Relaxed structures from a DFT study of gaseous BH2F; name: fluoroborane

They can include metastable forms and fragments. An ion may have rearranged or come apart. Learned potentials proposed many of the starting structures.

The cation of BH2F (1 B, 1 F and 2 H atoms, charge +1, doublet), relaxed in ωB97X-D3(BJ):
4
pbc="F F F"
B -0.107 0.005 -0.1
H 0.857 0.775 0.261
H 0.258 -0.847 0.788
F -1.008 0.068 -0.95
